Relaxed point defects in Li3AlGeSe5 (Pna21)

Each is one defect in a periodic cell, named by the atoms that it adds and removes. Nearby atoms may have rearranged, and its site needn't be the most stable one. Unless it was free, the lattice is the bulk crystal's, which may come from another functional.

Al in place of one Ge atom (Al17Ge15Li48Se80, charge -1), relaxed in r2SCAN:
160
Lattice="13.9742 0 0 6.9871 0 -13.0805 0 20.6629 0" pbc="T T T"
Li 11.607 1.995 -13.079
Li 15.106 8.349 -13.071
Li 8.23 16.487 -13.077
Li 15.182 16.528 -13.059
Li 8.211 20.631 -13.052
Li 15.204 20.625 -13.057
Se 8.188 4.048 -10.685
Se 15.174 4.048 -10.685
Se 11.686 6.293 -10.689
Se 18.666 6.295 -10.691
Se 8.292 12.517 -10.718
Se 15.268 12.512 -10.734
Se 11.779 18.507 -10.723
Se 18.763 18.505 -10.723
Se 18.649 10.18 -10.552
Se 8.174 0.166 -10.536
Se 15.16 0.168 -10.541
Se 11.519 2.122 -10.541
Se 18.508 2.123 -10.541
Se 8.028 8.225 -10.534
Se 15.016 8.222 -10.536
Se 11.661 10.176 -10.548
Se 11.539 14.555 -10.522
Se 18.53 14.557 -10.53
Se 8.065 16.462 -10.516
Se 15.043 16.463 -10.52
Ge 9.305 2.067 -9.881
Ge 16.293 2.067 -9.883
Ge 5.812 8.286 -9.893
Ge 12.797 8.285 -9.887
Li 5.756 0.042 -9.781
Li 12.743 0.044 -9.78
Li 5.776 4.162 -9.801
Li 12.763 4.157 -9.798
Li 9.274 6.199 -9.804
Li 16.262 6.195 -9.802
Li 9.229 10.349 -9.793
Li 16.239 10.311 -9.788
Li 5.913 12.335 -9.846
Li 12.844 12.337 -9.825
Al 9.227 14.477 -9.819
Al 16.236 14.508 -9.831
Al 5.765 16.496 -9.844
Al 12.737 16.492 -9.836
Li 9.356 18.663 -9.813
Li 16.345 18.671 -9.815
Se 5.687 8.17 -7.453
Se 9.187 2.177 -7.446
Se 16.174 2.176 -7.448
Se 12.681 8.168 -7.45
Se 9.287 14.392 -7.386
Se 16.269 14.379 -7.408
Se 5.788 16.636 -7.413
Se 12.777 16.635 -7.408
Se 5.919 4.22 -7.259
Se 12.905 4.218 -7.258
Se 9.414 6.131 -7.262
Se 16.401 6.129 -7.263
Se 9.298 10.499 -7.263
Se 16.28 10.508 -7.278
Se 5.947 12.456 -7.288
Se 12.943 12.458 -7.287
Se 9.446 18.556 -7.272
Se 16.431 18.554 -7.278
Se 5.798 20.513 -7.268
Se 12.787 20.512 -7.266
Al 8.218 4.185 -6.568
Al 15.205 4.184 -6.567
Al 4.726 6.172 -6.562
Al 11.712 6.17 -6.559
Li 8.11 8.36 -6.551
Li 15.104 8.363 -6.551
Ge 8.16 12.404 -6.622
Ge 15.147 12.402 -6.588
Ge 4.668 18.608 -6.608
Ge 11.656 18.61 -6.601
Li 4.624 2 -6.541
Li 11.611 1.999 -6.54
Li 4.721 10.387 -6.527
Li 11.715 10.389 -6.522
Li 4.706 14.483 -6.534
Li 11.696 14.48 -6.525
Li 8.198 16.523 -6.522
Li 15.19 16.516 -6.524
Li 8.216 20.626 -6.517
Li 15.204 20.624 -6.516
Se 8.27 12.509 -4.183
Se 15.278 12.509 -4.166
Se 4.787 18.504 -4.177
Se 11.775 18.505 -4.17
Se 8.186 4.048 -4.144
Se 15.178 4.049 -4.143
Se 4.694 6.292 -4.141
Se 11.677 6.289 -4.141
Se 8.173 0.168 -4.002
Se 15.162 0.165 -4.003
Se 4.533 2.121 -4.004
Se 11.52 2.123 -4.003
Se 8.035 8.22 -4.019
Se 15.007 8.22 -4.028
Se 4.682 10.168 -4.018
Se 11.664 10.174 -4.017
Se 4.564 14.558 -4.007
Se 11.542 14.555 -3.994
Se 8.058 16.465 -3.987
Se 15.04 16.455 -3.998
Ge 5.823 8.28 -3.352
Ge 2.319 2.064 -3.342
Ge 9.306 2.066 -3.342
Li 5.775 4.155 -3.257
Li 12.765 4.157 -3.258
Li 2.281 6.208 -3.259
Li 9.272 6.197 -3.261
Ge 12.8 8.282 -3.35
Li 5.844 12.334 -3.266
Al 9.246 14.508 -3.295
Al 5.758 16.491 -3.299
Al 12.749 16.49 -3.293
Li 2.359 18.658 -3.271
Li 9.354 18.67 -3.272
Li 5.757 0.043 -3.241
Li 12.746 0.045 -3.242
Li 2.273 10.281 -3.164
Li 9.252 10.304 -3.246
Li 12.841 12.326 -3.189
Al 2.272 14.519 -3.249
Se 2.198 2.172 -0.909
Se 9.188 2.174 -0.909
Se 5.723 8.154 -0.92
Se 12.674 8.184 -0.919
Se 2.299 14.385 -0.886
Se 9.25 14.389 -0.875
Se 5.792 16.64 -0.875
Se 12.776 16.625 -0.869
Se 5.915 4.207 -0.719
Se 12.907 4.216 -0.719
Se 2.426 6.131 -0.722
Se 9.412 6.127 -0.724
Se 2.299 10.465 -0.718
Se 9.266 10.491 -0.732
Se 5.915 12.447 -0.728
Se 12.91 12.485 -0.728
Se 2.45 18.57 -0.733
Se 9.444 18.556 -0.738
Se 5.802 20.519 -0.732
Se 12.785 20.516 -0.732
Al 1.162 12.383 -0.09
Ge 8.133 12.397 -0.09
Ge 4.665 18.615 -0.079
Ge 11.661 18.604 -0.079
Li 11.611 2.001 0.001
Al 1.236 4.184 -0.03
Al 8.215 4.181 -0.03
Al 4.727 6.169 -0.033
Al 11.718 6.178 -0.034
Li 1.149 8.402 -0.009
Li 4.652 10.351 -0.012
Li 11.715 10.46 -0.015
Li 11.681 14.446 -0.006
Li 4.658 14.492 0
